Relaxed crystal structures

LiCu2TaO4 (C2/c), relaxed in HSE06:
{"group": "C2/c", "cell": {"a": 12.14, "b": 6.253, "c": 5.273, "beta": 107.28}, "sites": [["Ta", "4e", 0, 0.1546, 0.25], ["Li", "4e", 0, 0.6199, 0.25], ["Cu", "8f", 0.2478, 0.1194, 0.7468], ["O", "8f", 0.0885, 0.1045, 0.6298], ["O", "8f", 0.0953, 0.6404, 0.665]]}

LiAu2TaO4 (C2/c), relaxed in HSE06:
{"group": "C2/c", "cell": {"a": 12.916, "b": 6.32, "c": 5.323, "beta": 106.31}, "sites": [["Ta", "4e", 0, 0.1527, 0.25], ["Li", "4e", 0, 0.6184, 0.25], ["Au", "8f", 0.2483, 0.1217, 0.7465], ["O", "8f", 0.082, 0.1032, 0.6245], ["O", "8f", 0.088, 0.6425, 0.6605]]}

LiAgAuTaO4 (P2/c), relaxed in HSE06:
{"group": "P2/c", "cell": {"a": 6.522, "b": 6.176, "c": 5.357, "beta": 104.81}, "sites": [["Ta", "2e", 0, 0.1446, 0.25], ["Li", "2e", 0, 0.6232, 0.25], ["Ag", "2f", 0.5, 0.8614, 0.25], ["Au", "2f", 0.5, 0.3662, 0.25], ["O", "4g", 0.1571, 0.1094, 0.6204], ["O", "4g", 0.1835, 0.6411, 0.6754]]}

NaAgAuTaO4 (P2/c), relaxed in HSE06:
{"group": "P2/c", "cell": {"a": 6.548, "b": 6.766, "c": 5.463, "beta": 104.98}, "sites": [["Ta", "2e", 0, 0.1285, 0.25], ["Na", "2e", 0, 0.6164, 0.25], ["Ag", "2f", 0.5, 0.8747, 0.25], ["Au", "2f", 0.5, 0.3343, 0.25], ["O", "4g", 0.1588, 0.0954, 0.6145], ["O", "4g", 0.1877, 0.6734, 0.6919]]}

Au3Ta7O19 (P63/m), relaxed in HSE06:
{"group": "P6_3/m", "cell": {"a": 6.265, "c": 20.619}, "sites": [["Ta", "2b", 0, 0, 0], ["Ta", "12i", 0.027, 0.6931, 0.1588], ["Au", "6g", 0.5, 0, 0], ["O", "12i", 0.0232, 0.7647, 0.0614], ["O", "12i", 0.421, 0.0863, 0.1568], ["O", "6h", 0.072, 0.7097, 0.25], ["O", "4e", 0, 0, 0.1664], ["O", "4f", "1/3", "2/3", 0.1405]]}

K2AuTaO4 (P4/mmm), relaxed in r2SCAN:
{"group": "P4/mmm", "cell": {"a": 4.006, "c": 7.881}, "sites": [["Ta", "1a", 0, 0, 0], ["Au", "1b", 0, 0, 0.5], ["K", "2h", 0.5, 0.5, 0.2495], ["O", "2f", 0, 0.5, 0], ["O", "2g", 0, 0, 0.2491]]}

Na2AuTaO4 (C2/c), relaxed in HSE06:
{"group": "C2/c", "cell": {"a": 23.24, "b": 6.736, "c": 5.471, "beta": 91.17}, "sites": [["Na", "4e", 0, 0.1259, 0.25], ["Na", "4e", 0, 0.6015, 0.25], ["Na", "8f", 0.1267, 0.6194, 0.5922], ["Ta", "8f", 0.1147, 0.1368, 0.5883], ["Au", "8f", 0.2475, 0.1301, 0.267], ["O", "8f", 0.1601, 0.0939, 0.2799], ["O", "8f", 0.1664, 0.6738, 0.2162], ["O", "8f", 0.0708, 0.093, 0.8944], ["O", "8f", 0.064, 0.671, 0.9575]]}
